Relaxed structures: Al0.625Ga0.375As0.875Sb0.125/In0.5Ga0.5P on GaAs(001)

Each layer is strained to the substrate's lattice, and an alloy is one quasirandom cell.

A superlattice of the two layers (Al15As22Ga21In12P24Sb2), relaxed in r2SCAN:
96
Lattice="7.9917 0 0 0 7.9917 0 0 0 34.3602" pbc="T T T"
Al 4.015 7.974 0.725
Al 7.972 7.975 0.718
Al 4.016 4.016 0.792
Al 7.971 4.016 0.762
As 1.997 7.968 2.11
As 5.994 0.007 2.152
As 1.992 4.019 2.18
As 6.001 4.001 2.223
Ga 2.001 1.967 3.557
Al 5.997 1.972 3.6
Ga 1.998 6.026 3.595
Ga 5.994 6.032 3.604
As 0.011 1.942 5.002
As 3.989 1.954 5.007
As 0.004 6.049 5.018
As 3.993 6.037 5.022
Al 0.003 3.993 6.314
Ga 3.991 3.994 6.354
Al 0.006 0.003 6.524
Ga 3.989 0.002 6.526
As 1.993 0.004 7.973
As 5.999 0.001 7.962
Sb 1.989 3.987 7.968
Sb 6.001 3.995 7.962
Al 2 1.891 9.512
Al 5.994 1.894 9.499
Ga 1.999 6.081 9.489
Al 5.993 6.098 9.499
As 3.998 1.951 10.923
As 7.991 1.958 10.931
As 0.003 6.031 10.93
As 3.993 6.038 10.922
Al 0.004 3.994 12.317
Al 3.992 3.994 12.288
Al 0.004 7.99 12.395
Al 3.991 7.99 12.394
As 2.016 3.983 13.734
As 5.976 3.989 13.717
As 1.998 0.009 13.817
As 5.993 0.001 13.8
Ga 2.017 2.022 15.23
Al 5.979 2.021 15.184
Ga 2.014 5.966 15.181
Ga 5.977 5.965 15.176
As 7.969 2.087 16.588
As 7.989 5.909 16.552
As 3.998 5.987 16.623
As 4.022 1.997 16.66
Ga 4.006 4.01 18.066
Ga 7.972 4.016 18.07
Ga 4.012 7.97 18.078
In 7.971 7.977 18.111
P 1.996 4 19.343
P 5.985 4.077 19.422
P 2.116 0.003 19.464
P 5.871 7.898 19.543
In 2.044 2.042 20.941
In 5.954 2.03 20.939
Ga 5.948 5.949 20.898
In 2.033 5.957 20.939
P 7.869 5.99 22.276
P 0.003 1.991 22.41
P 4.111 5.884 22.403
P 4.001 2.11 22.537
Ga 4.04 4.038 23.888
In 7.955 4.033 23.877
In 7.946 7.945 23.883
In 4.033 7.954 23.886
P 2.108 4.107 25.25
P 5.889 4.002 25.368
P 1.995 7.879 25.369
P 5.989 0.005 25.487
In 2.035 2.034 26.725
Ga 5.953 2.039 26.746
Ga 2.039 5.953 26.718
Ga 5.961 5.963 26.732
P 0.003 5.884 27.982
P 7.884 2.116 28.092
P 4.001 5.99 28.105
P 4.102 1.999 28.216
In 7.959 7.96 29.439
Ga 4.028 4.032 29.481
Ga 7.952 4.04 29.455
Ga 4.038 7.953 29.488
P 1.989 4.004 30.721
P 2.091 0.002 30.808
P 5.996 4.113 30.848
P 5.911 7.879 30.934
In 2.015 2.03 32.299
In 5.98 2.024 32.303
In 2.011 5.971 32.306
Ga 5.977 5.972 32.335
P 0.002 2.011 33.835
P 4.086 5.969 33.781
P 7.9 5.984 33.75
P 3.996 2.024 33.867
